Relaxed structures: P-62m TaN(10-11) on R-3m CdCN2(01-12)

2 cells of TaN(10-11) on 3 of CdCN2(01-12), with [1-210] along [01-1-1]; the film is strained by +1.5% and −1.0% in the plane and +0.0% along its normal. The learned potential PET-MAD placed the film on the substrate, for up to three pairs of terminations. DFT then relaxed up to 6 Å on each side of the interface, with the rest of the substrate held and the rest of the film rigid, and the same atoms of each slab alone.

The interface (21 C, 21 Cd, 72 N and 30 Ta atoms), relaxed in r2SCAN+rVV10:
144
Lattice="0 5.2726 0 -10.5986 0 0 0 0 44.8" pbc="T T F"
N -8.829 1.879 7.049
N -5.296 1.879 7.049
N -1.763 1.879 7.049
C -8.829 0.704 7.361
C -5.296 0.704 7.361
C -1.764 0.704 7.361
Cd -10.595 3.27 7.448
Cd -7.062 3.27 7.448
Cd -3.53 3.27 7.448
N -8.83 4.783 7.699
N -5.297 4.783 7.699
N -1.764 4.783 7.699
N -7.067 3.132 9.8
N -3.534 3.132 9.8
N -0.001 3.132 9.8
Cd -8.833 4.621 10.137
Cd -5.3 4.621 10.137
Cd -1.768 4.621 10.137
C -7.066 1.978 10.208
C -3.533 1.978 10.208
C 0 1.978 10.208
N -7.065 0.822 10.615
N -3.532 0.822 10.615
N 0.001 0.822 10.615
N -8.832 4.309 12.498
N -5.299 4.309 12.498
N -1.766 4.309 12.498
Cd -7.066 0.538 12.974
Cd -3.533 0.538 12.974
Cd 0 0.538 12.974
C -8.832 3.175 12.974
C -5.299 3.175 12.974
C -1.766 3.175 12.974
N -8.832 2.04 13.45
N -5.299 2.04 13.45
N -1.766 2.04 13.45
N -7.066 0.22 15.319
N -3.533 0.22 15.319
N 0 0.22 15.319
Cd -8.832 1.722 15.795
Cd -5.299 1.722 15.795
Cd -1.766 1.722 15.795
C -7.066 4.358 15.795
C -3.533 4.358 15.795
C 0 4.358 15.795
N -7.066 3.224 16.271
N -3.533 3.224 16.271
N 0 3.224 16.271
N -8.832 1.403 18.141
N -5.299 1.403 18.141
N -1.766 1.403 18.141
C -8.832 0.269 18.616
C -5.299 0.269 18.616
C -1.766 0.269 18.616
Cd -7.066 2.905 18.616
Cd -3.533 2.905 18.616
Cd 0 2.905 18.616
N -8.832 4.407 19.092
N -5.299 4.407 19.092
N -1.766 4.407 19.092
N -7.038 2.55 20.941
N -0.067 2.489 20.884
N -3.474 2.631 20.962
C -10.563 1.386 21.389
C -7.057 1.412 21.393
Cd -8.822 3.974 21.434
Cd -5.217 4.133 21.402
Cd -1.764 4.154 21.445
C -3.476 1.525 21.511
N -7.067 0.267 21.849
N -10.474 0.272 21.925
N -3.483 0.427 22.055
N -9.188 2.772 23.438
N -5.11 3.76 23.636
N -1.567 3.974 23.764
Cd -7.062 0.024 24.122
Cd -10.379 0.266 24.201
C -5.362 2.713 24.206
C -1.55 2.853 24.232
C -8.787 2.777 24.561
Cd -3.527 5.206 24.599
N -5.639 1.691 24.838
N -1.555 1.732 24.757
N -8.369 2.756 25.746
N -9.498 0.119 26.313
N -3.923 2.88 26.332
Ta -2.343 1.835 26.754
Ta -7.692 4.462 26.753
Ta -5.483 1.776 27.045
N -0.325 2.429 27.241
N -5.66 5.049 27.159
Ta -0.269 4.412 27.306
Ta -8.947 1.769 27.534
Ta -3.638 4.456 27.535
N -7.016 2.8 28.009
N -1.782 0.228 28.121
N -7.897 0.223 28.643
N -2.575 2.874 28.669
Ta -0.782 1.83 29.205
Ta -6.091 4.455 29.157
Ta -4.04 1.812 29.602
N -9.339 2.387 29.596
Ta -9.346 4.438 29.613
N -4.06 5.041 29.603
Ta -7.31 1.817 29.954
Ta -2.03 4.467 29.994
N -5.506 2.853 30.537
N -0.21 0.225 30.57
N -6.328 0.226 31.07
N -1.017 2.867 31.085
Ta -9.806 1.817 31.626
Ta -4.518 4.453 31.621
Ta -2.47 1.809 32.024
N -7.795 2.403 32.028
Ta -7.769 4.445 32.024
N -2.496 5.039 32.028
Ta -5.749 1.821 32.436
Ta -0.45 4.458 32.436
N -9.221 0.217 32.976
N -3.922 2.853 32.976
N -4.754 0.222 33.517
N -10.053 2.858 33.517
Ta -8.24 1.825 34.076
Ta -2.941 4.462 34.076
Ta -0.883 1.794 34.479
N -6.212 2.389 34.475
Ta -6.182 4.43 34.479
N -0.912 5.026 34.475
Ta -4.179 1.816 34.866
Ta -9.478 4.452 34.866
N -7.665 0.218 35.393
N -2.365 2.854 35.393
N -3.209 0.195 35.979
N -8.509 2.831 35.979
Ta -6.563 1.84 36.524
Ta -1.264 4.476 36.524
Ta -10.04 1.794 36.885
Ta -4.741 4.43 36.885
N -4.575 2.431 36.983
N -9.875 5.067 36.983
Ta -2.532 1.866 37.165
Ta -7.831 4.502 37.165
N -6.195 0.171 37.76
N -0.896 2.807 37.76

The strained slab of P-62m TaN(10-11) alone (30 N and 30 Ta atoms), relaxed in r2SCAN+rVV10:
60
Lattice="0 5.2726 0 -10.5986 0 0 0 0 25.6" pbc="T T F"
N -9.306 0.184 7.087
N -4.007 2.82 7.087
Ta -2.383 1.858 7.643
Ta -7.683 4.495 7.643
N -0.306 2.426 7.908
N -5.605 5.062 7.908
Ta -5.46 1.8 7.973
Ta -0.161 4.436 7.973
Ta -8.904 1.846 8.28
Ta -3.604 4.483 8.28
N -1.69 0.203 8.884
N -6.99 2.839 8.884
N -7.834 0.218 9.433
N -2.534 2.855 9.433
Ta -0.719 1.809 9.955
Ta -6.018 4.446 9.955
Ta -3.993 1.791 10.376
N -9.285 2.38 10.361
Ta -9.292 4.427 10.376
N -3.986 5.016 10.361
Ta -7.262 1.813 10.754
Ta -1.962 4.449 10.754
N -0.154 0.212 11.328
N -5.453 2.848 11.328
N -6.261 0.217 11.848
N -0.962 2.853 11.848
Ta -9.753 1.807 12.393
Ta -4.453 4.443 12.393
Ta -2.411 1.799 12.796
N -7.736 2.392 12.8
Ta -7.711 4.435 12.796
N -2.437 5.029 12.8
Ta -5.691 1.811 13.208
Ta -0.392 4.447 13.208
N -9.162 0.206 13.749
N -3.863 2.843 13.749
N -4.695 0.212 14.29
N -9.995 2.848 14.29
Ta -8.182 1.815 14.848
Ta -2.882 4.451 14.848
N -6.153 2.379 15.247
N -0.854 5.015 15.247
Ta -0.825 1.783 15.251
Ta -6.124 4.419 15.251
Ta -4.12 1.805 15.638
Ta -9.419 4.442 15.638
N -7.606 0.207 16.165
N -2.307 2.843 16.165
N -3.151 0.184 16.751
N -8.45 2.82 16.751
Ta -6.504 1.829 17.297
Ta -1.205 4.466 17.297
Ta -9.982 1.783 17.657
Ta -4.682 4.419 17.657
N -4.517 2.42 17.755
N -9.816 5.056 17.755
Ta -2.473 1.856 17.937
Ta -7.772 4.492 17.937
N -6.137 0.16 18.532
N -0.837 2.797 18.532
